Relaxed crystal structures

TlLaI4 (C2/m), relaxed in r2SCAN+rVV10:
{"group": "C2/m", "cell": {"a": 13.966, "b": 4.705, "c": 8.607, "beta": 102.72}, "sites": [["Tl", "2a", 0, 0, 0], ["La", "2d", 0, 0.5, 0.5], ["I", "4i", 0.1293, 0, 0.3951], ["I", "4i", 0.3663, 0, 0.1579]]}

PbSnI4 (C2/m), relaxed in r2SCAN+rVV10:
{"group": "C2/m", "cell": {"a": 14.415, "b": 4.516, "c": 7.824, "beta": 100.44}, "sites": [["Sn", "2a", 0, 0, 0], ["Pb", "2d", 0, 0.5, 0.5], ["I", "4i", 0.1328, 0, 0.3731], ["I", "4i", 0.3687, 0, 0.1184]]}

TlAlI4 (P21/m), relaxed in r2SCAN+rVV10:
{"group": "P2_1/m", "cell": {"a": 8.912, "b": 7.975, "c": 7.328, "beta": 107.26}, "sites": [["Tl", "2e", 0.7424, 0.25, 0.475], ["Al", "2e", 0.2303, 0.25, 0.0618], ["I", "2e", 0.9706, 0.25, 0.1343], ["I", "2e", 0.174, 0.25, 0.6982], ["I", "4f", 0.4017, 0.4993, 0.2161]]}

BaSnI4 (C2/m), relaxed in r2SCAN+rVV10:
{"group": "C2/m", "cell": {"a": 13.878, "b": 4.778, "c": 8.442, "beta": 102.31}, "sites": [["Sn", "2a", 0, 0, 0], ["Ba", "2d", 0, 0.5, 0.5], ["I", "4i", 0.1359, 0, 0.3553], ["I", "4i", 0.3715, 0, 0.1036]]}

MgSnI4 (C2/m), relaxed in r2SCAN+rVV10:
{"group": "C2/m", "cell": {"a": 14.058, "b": 4.281, "c": 7.651, "beta": 100.82}, "sites": [["Sn", "2a", 0, 0, 0], ["Mg", "2d", 0, 0.5, 0.5], ["I", "4i", 0.1219, 0, 0.3918], ["I", "4i", 0.3703, 0, 0.1494]]}

MgSiI4 (P2/c), relaxed in r2SCAN+rVV10:
{"group": "P2/c", "cell": {"a": 6.854, "b": 8.331, "c": 7.206, "beta": 90.03}, "sites": [["Si", "2e", 0, 0.1231, 0.25], ["Mg", "2e", 0, 0.6243, 0.25], ["I", "4g", 0.2472, 0.1275, 0.5852], ["I", "4g", 0.2448, 0.6232, 0.5815]]}

LuInI4 (P2/c), relaxed in r2SCAN:
{"group": "P2/c", "cell": {"a": 7.339, "b": 9.737, "c": 7.665, "beta": 82.8}, "sites": [["In", "2e", 0, 0.1041, 0.25], ["Lu", "2e", 0, 0.6211, 0.25], ["I", "4g", 0.255, 0.1713, 0.5889], ["I", "4g", 0.2286, 0.6024, 0.549]]}

LuAlI4 (P2/c), relaxed in r2SCAN:
{"group": "P2/c", "cell": {"a": 7.204, "b": 9.31, "c": 7.634, "beta": 86.74}, "sites": [["Al", "2e", 0, 0.1024, 0.25], ["Lu", "2e", 0, 0.6238, 0.25], ["I", "4g", 0.2465, 0.1539, 0.5968], ["I", "4g", 0.2331, 0.6081, 0.5633]]}

LuInI4 (C2/m), relaxed in r2SCAN+rVV10:
{"group": "C2/m", "cell": {"a": 13.85, "b": 4.321, "c": 8.519, "beta": 103.81}, "sites": [["In", "2a", 0, 0, 0], ["Lu", "2d", 0, 0.5, 0.5], ["I", "4i", 0.1242, 0, 0.4], ["I", "4i", 0.3658, 0, 0.1769]]}

MgSnI4 (P-3m1), relaxed in r2SCAN+rVV10:
{"group": "P-3m1", "cell": {"a": 4.287, "c": 14.056}, "sites": [["Sn", "1a", 0, 0, 0], ["Mg", "1b", 0, 0, 0.5], ["I", "2d", "1/3", "2/3", 0.1395], ["I", "2d", "1/3", "2/3", 0.6155]]}

MgSnI4 (P-3m1), relaxed in r2SCAN+rVV10:
{"group": "P-3m1", "cell": {"a": 4.287, "c": 28.097}, "sites": [["Sn", "2c", 0, 0, 0.1298], ["Mg", "2c", 0, 0, 0.3799], ["I", "2d", "1/3", "2/3", 0.1996], ["I", "2d", "1/3", "2/3", 0.94], ["I", "2d", "1/3", "2/3", 0.4376], ["I", "2d", "1/3", "2/3", 0.6779]]}

MgSnI4 (P3m1), relaxed in r2SCAN+rVV10:
{"group": "P3m1", "cell": {"a": 4.224, "c": 14.388}, "sites": [["Sn", "1a", 0, 0, 0], ["I", "1b", "1/3", "2/3", 0.1433], ["I", "1b", "1/3", "2/3", 0.8567], ["Mg", "1b", "1/3", "2/3", 0.4998], ["I", "1c", "2/3", "1/3", 0.3855], ["I", "1a", 0, 0, 0.6142]]}

MgSnI4 (P2/c), relaxed in r2SCAN+rVV10:
{"group": "P2/c", "cell": {"a": 6.951, "b": 8.787, "c": 7.434, "beta": 88.66}, "sites": [["Sn", "2e", 0, 0.1268, 0.25], ["Mg", "2e", 0, 0.6213, 0.25], ["I", "4g", 0.2579, 0.1459, 0.5939], ["I", "4g", 0.2428, 0.6105, 0.5695]]}

MgSnI4 (P-31m), relaxed in r2SCAN+rVV10:
{"group": "P-31m", "cell": {"a": 7.522, "c": 13.814}, "sites": [["Sn", "1a", 0, 0, 0], ["Mg", "2c", "1/3", "2/3", 0], ["Mg", "1b", 0, 0, 0.5], ["Sn", "2d", "1/3", "2/3", 0.5], ["I", "6k", 0.3572, 0, 0.1222], ["I", "6k", 0.3098, 0, 0.6299]]}
